Relaxed structures from a DFT study of CHCCHCHC adsorbed on Ni(111)

They can include metastable forms and reference structures, such as a clean host or a free molecule. Learned potentials proposed many of the starting structures, and made any amorphous part.

A slab (C5H3Ni64, net moment 37.1 μB), relaxed in rev-vdW-DF2 with the first 32 atoms held:
72
Lattice="9.8909 0 0 -4.9455 8.5658 0 0 0 22.5" pbc="T T F"
Ni 0 0 6
Ni 2.473 0 6
Ni 4.946 0 6
Ni 7.418 0 6
Ni -1.236 2.141 6
Ni 1.236 2.141 6
Ni 3.709 2.141 6
Ni 6.182 2.141 6
Ni -2.473 4.283 6
Ni 0 4.283 6
Ni 2.473 4.283 6
Ni 4.946 4.283 6
Ni -3.709 6.424 6
Ni -1.236 6.424 6
Ni 1.236 6.424 6
Ni 3.709 6.424 6
Ni 0 1.428 8.019
Ni 2.473 1.428 8.019
Ni 4.946 1.428 8.019
Ni 7.418 1.428 8.019
Ni -1.236 3.569 8.019
Ni 1.236 3.569 8.019
Ni 3.709 3.569 8.019
Ni 6.182 3.569 8.019
Ni -2.473 5.71 8.019
Ni 0 5.71 8.019
Ni 2.473 5.71 8.019
Ni 4.946 5.71 8.019
Ni -3.709 7.852 8.019
Ni -1.236 7.852 8.019
Ni 1.236 7.852 8.019
Ni 3.709 7.852 8.019
Ni 1.235 0.699 10.044
Ni 3.714 0.721 10.039
Ni 6.189 0.721 10.038
Ni 8.669 0.699 10.045
Ni 0.006 2.843 10.031
Ni 2.487 2.845 10.042
Ni 7.416 2.843 10.042
Ni 4.951 2.86 10.011
Ni -1.228 4.993 10.022
Ni 1.239 4.994 10.021
Ni 3.698 5.002 10.017
Ni 6.204 5.001 10.019
Ni -2.468 7.133 10.046
Ni 0.006 7.146 10.024
Ni 2.481 7.135 10.046
Ni 4.951 7.124 10.041
Ni 2.513 0.013 12.03
Ni 7.397 0.015 12.027
Ni -1.221 2.12 12.032
Ni 1.24 2.121 12.03
Ni -2.404 4.271 12.008
Ni 0.009 4.263 12.029
Ni 2.422 4.273 12.008
Ni 4.955 4.343 11.993
Ni -1.199 6.415 12.028
Ni 1.216 6.418 12.026
Ni 0.01 8.543 12.028
Ni 3.717 2.149 12.128
Ni 6.19 2.149 12.13
Ni -3.611 6.42 12.117
Ni 3.63 6.42 12.118
Ni 4.957 8.526 12.12
C 4.953 2.951 13.256
C 4.946 5.675 13.523
C 4.959 7.08 13.464
H 4.965 7.688 14.384
C 4.944 3.474 14.586
C 4.941 4.843 14.711
H 4.941 2.808 15.454
H 4.938 5.324 15.696

A slab (C5H3Ni64, net moment 37.3 μB), relaxed in rev-vdW-DF2 with the first 32 atoms held:
72
Lattice="9.8909 0 0 -4.9455 8.5658 0 0 0 22.5" pbc="T T F"
Ni 0 0 6
Ni 2.473 0 6
Ni 4.946 0 6
Ni 7.418 0 6
Ni -1.236 2.141 6
Ni 1.236 2.141 6
Ni 3.709 2.141 6
Ni 6.182 2.141 6
Ni -2.473 4.283 6
Ni 0 4.283 6
Ni 2.473 4.283 6
Ni 4.946 4.283 6
Ni -3.709 6.424 6
Ni -1.236 6.424 6
Ni 1.236 6.424 6
Ni 3.709 6.424 6
Ni 0 1.428 8.019
Ni 2.473 1.428 8.019
Ni 4.946 1.428 8.019
Ni 7.418 1.428 8.019
Ni -1.236 3.569 8.019
Ni 1.236 3.569 8.019
Ni 3.709 3.569 8.019
Ni 6.182 3.569 8.019
Ni -2.473 5.71 8.019
Ni 0 5.71 8.019
Ni 2.473 5.71 8.019
Ni 4.946 5.71 8.019
Ni -3.709 7.852 8.019
Ni -1.236 7.852 8.019
Ni 1.236 7.852 8.019
Ni 3.709 7.852 8.019
Ni 1.242 0.709 10.031
Ni 3.718 0.719 10.04
Ni 6.187 0.71 10.018
Ni 8.656 0.713 10.044
Ni -0.002 2.845 10.044
Ni 2.477 2.849 10.049
Ni 4.932 2.863 10.007
Ni 7.424 2.853 10.018
Ni -1.222 4.987 10.021
Ni 1.262 4.982 10.047
Ni 3.717 4.996 10.049
Ni 6.181 4.986 10.04
Ni -2.461 7.131 10.025
Ni 0.015 7.13 10.021
Ni 2.481 7.145 10.044
Ni 4.952 7.136 10.031
Ni 1.215 2.116 12.03
Ni 6.152 2.159 12.001
Ni -2.421 4.321 12.009
Ni 0.025 4.269 12.025
Ni -3.679 6.435 12.026
Ni -1.21 6.409 12.026
Ni 1.261 6.409 12.025
Ni 3.721 6.455 12.03
Ni -4.913 8.547 12.039
Ni -2.467 8.534 12.026
Ni -0.007 8.502 12.009
Ni -1.232 2.136 12.14
Ni 3.687 2.063 12.107
Ni 2.51 4.261 12.112
Ni 5.002 4.341 12.108
Ni 2.479 8.564 12.139
C 7.351 1.465 13.273
C 4.987 2.83 13.525
C 3.77 3.534 13.457
H 3.238 3.841 14.373
C 6.889 1.73 14.598
C 5.702 2.415 14.717
H 7.459 1.4 15.473
H 5.281 2.656 15.7

A slab (C5H3Ni64, net moment 36.9 μB), relaxed in rev-vdW-DF2 with the first 32 atoms held:
72
Lattice="9.8909 0 0 -4.9455 8.5658 0 0 0 22.5" pbc="T T F"
Ni 0 0 6
Ni 2.473 0 6
Ni 4.946 0 6
Ni 7.418 0 6
Ni -1.236 2.141 6
Ni 1.236 2.141 6
Ni 3.709 2.141 6
Ni 6.182 2.141 6
Ni -2.473 4.283 6
Ni 0 4.283 6
Ni 2.473 4.283 6
Ni 4.946 4.283 6
Ni -3.709 6.424 6
Ni -1.236 6.424 6
Ni 1.236 6.424 6
Ni 3.709 6.424 6
Ni 0 1.428 8.019
Ni 2.473 1.428 8.019
Ni 4.946 1.428 8.019
Ni 7.418 1.428 8.019
Ni -1.236 3.569 8.019
Ni 1.236 3.569 8.019
Ni 3.709 3.569 8.019
Ni 6.182 3.569 8.019
Ni -2.473 5.71 8.019
Ni 0 5.71 8.019
Ni 2.473 5.71 8.019
Ni 4.946 5.71 8.019
Ni -3.709 7.852 8.019
Ni -1.236 7.852 8.019
Ni 1.236 7.852 8.019
Ni 3.709 7.852 8.019
Ni 1.247 0.696 10.023
Ni 3.698 0.704 10.022
Ni 6.178 0.71 10.023
Ni 8.665 0.714 10.02
Ni 0.012 2.861 10.036
Ni 2.473 2.863 10.037
Ni 4.943 2.859 10.039
Ni 7.424 2.854 10.028
Ni 1.25 4.999 10.023
Ni 3.708 4.994 10.037
Ni -0.022 7.136 10.007
Ni 2.495 7.146 9.999
Ni 4.957 7.125 10.039
Ni -1.223 4.993 10.062
Ni 6.178 4.989 10.052
Ni -2.471 7.096 10.096
Ni 0.007 0.019 12.019
Ni 4.928 0.044 12.02
Ni 7.416 0.067 12.01
Ni -1.233 2.134 12.024
Ni 1.244 2.077 12.011
Ni 3.711 2.093 12.011
Ni 6.188 2.141 12.028
Ni 7.421 4.25 12.032
Ni 1.236 6.558 11.96
Ni -2.474 8.522 12.039
Ni 0.023 4.214 12.103
Ni 2.482 4.2 12.113
Ni 4.972 4.232 12.113
Ni 6.149 6.39 12.138
Ni 3.648 6.531 12.065
Ni -1.202 6.393 12.239
C 0.238 5.718 13.221
C 3.355 5.282 13.47
C 4.718 5.594 13.49
C 0.889 4.849 14.129
C 2.316 4.614 14.19
H 5.26 5.874 14.405
H 2.639 3.863 14.921
H 0.294 4.324 14.887

A slab (C5H3Ni64, net moment 36.9 μB), relaxed in rev-vdW-DF2 with the first 32 atoms held:
72
Lattice="9.8909 0 0 -4.9455 8.5658 0 0 0 22.5" pbc="T T F"
Ni 0 0 6
Ni 2.473 0 6
Ni 4.946 0 6
Ni 7.418 0 6
Ni -1.236 2.141 6
Ni 1.236 2.141 6
Ni 3.709 2.141 6
Ni 6.182 2.141 6
Ni -2.473 4.283 6
Ni 0 4.283 6
Ni 2.473 4.283 6
Ni 4.946 4.283 6
Ni -3.709 6.424 6
Ni -1.236 6.424 6
Ni 1.236 6.424 6
Ni 3.709 6.424 6
Ni 0 1.428 8.019
Ni 2.473 1.428 8.019
Ni 4.946 1.428 8.019
Ni 7.418 1.428 8.019
Ni -1.236 3.569 8.019
Ni 1.236 3.569 8.019
Ni 3.709 3.569 8.019
Ni 6.182 3.569 8.019
Ni -2.473 5.71 8.019
Ni 0 5.71 8.019
Ni 2.473 5.71 8.019
Ni 4.946 5.71 8.019
Ni -3.709 7.852 8.019
Ni -1.236 7.852 8.019
Ni 1.236 7.852 8.019
Ni 3.709 7.852 8.019
Ni 1.24 0.713 10.024
Ni 3.727 0.721 10.022
Ni 6.194 0.712 10.023
Ni 8.668 0.709 10.032
Ni 0.013 2.846 10.034
Ni 2.485 2.847 10.03
Ni 4.946 2.851 10.047
Ni 7.425 2.856 10.026
Ni -1.231 4.987 10.026
Ni 1.249 4.982 10.039
Ni 3.711 4.985 10.043
Ni -2.468 7.13 10.027
Ni 0.006 7.131 10.025
Ni 2.482 7.13 10.029
Ni 4.956 7.128 10.037
Ni 6.178 5.001 10.058
Ni 6.213 2.127 12.026
Ni 8.656 2.134 12.017
Ni -2.467 4.278 12.033
Ni -0.007 4.278 12.021
Ni -1.198 6.394 12.024
Ni 1.248 6.413 12.027
Ni 3.691 6.412 12.029
Ni -2.432 8.539 12.02
Ni 0.036 8.541 12.006
Ni 2.48 8.559 12.025
Ni 3.76 2.107 12.114
Ni 1.226 2.151 12.08
Ni 2.472 4.285 12.122
Ni 4.967 4.283 12.051
Ni 4.924 8.547 12.09
Ni -3.703 6.415 12.181
C -3.667 7.911 13.258
C 2.373 2.018 13.625
C 3.058 3.226 13.591
H 3.534 3.709 14.457
C -3.447 8.451 14.558
C 2.026 1.151 14.722
H -3.684 7.844 15.439
H 2.179 1.537 15.737

A slab (C5H3Ni64, net moment 36.7 μB), relaxed in rev-vdW-DF2 with the first 32 atoms held:
72
Lattice="9.8909 0 0 -4.9455 8.5658 0 0 0 22.5" pbc="T T F"
Ni 0 0 6
Ni 2.473 0 6
Ni 4.946 0 6
Ni 7.418 0 6
Ni -1.236 2.141 6
Ni 1.236 2.141 6
Ni 3.709 2.141 6
Ni 6.182 2.141 6
Ni -2.473 4.283 6
Ni 0 4.283 6
Ni 2.473 4.283 6
Ni 4.946 4.283 6
Ni -3.709 6.424 6
Ni -1.236 6.424 6
Ni 1.236 6.424 6
Ni 3.709 6.424 6
Ni 0 1.428 8.019
Ni 2.473 1.428 8.019
Ni 4.946 1.428 8.019
Ni 7.418 1.428 8.019
Ni -1.236 3.569 8.019
Ni 1.236 3.569 8.019
Ni 3.709 3.569 8.019
Ni 6.182 3.569 8.019
Ni -2.473 5.71 8.019
Ni 0 5.71 8.019
Ni 2.473 5.71 8.019
Ni 4.946 5.71 8.019
Ni -3.709 7.852 8.019
Ni -1.236 7.852 8.019
Ni 1.236 7.852 8.019
Ni 3.709 7.852 8.019
Ni 1.242 0.709 10.03
Ni 3.724 0.708 10.047
Ni 6.186 0.712 10.007
Ni 8.655 0.715 10.043
Ni 0.006 2.853 10.027
Ni 2.475 2.853 10.023
Ni 4.945 2.854 10.018
Ni 7.434 2.859 10.027
Ni -1.23 4.989 10.049
Ni 1.227 4.991 10.037
Ni 3.708 4.996 10.024
Ni -2.464 7.133 10.034
Ni 0.003 7.142 10.05
Ni 2.47 7.135 10.024
Ni 4.946 7.136 10.027
Ni 6.197 4.985 10.051
Ni 1.254 2.127 12.019
Ni 3.687 2.154 12.019
Ni 6.169 2.171 12.027
Ni 2.472 4.28 12.025
Ni 4.92 4.3 12.013
Ni -1.236 6.442 12.05
Ni 1.249 6.397 12.02
Ni 3.713 6.42 12.027
Ni 6.17 6.438 12.028
Ni -4.93 8.556 12.026
Ni -2.464 8.561 12.035
Ni -1.209 2.13 12.08
Ni 0.015 4.28 12.125
Ni 7.382 4.318 12.144
Ni 2.495 8.537 12.08
Ni 0 8.559 12.158
C 6.221 0.758 13.239
C 7.973 3.018 13.635
C -1.168 4.184 13.606
H -0.95 4.819 14.477
C 6.538 1.217 14.551
C 7.366 2.306 14.729
H 6.102 0.712 15.42
H 7.598 2.645 15.746
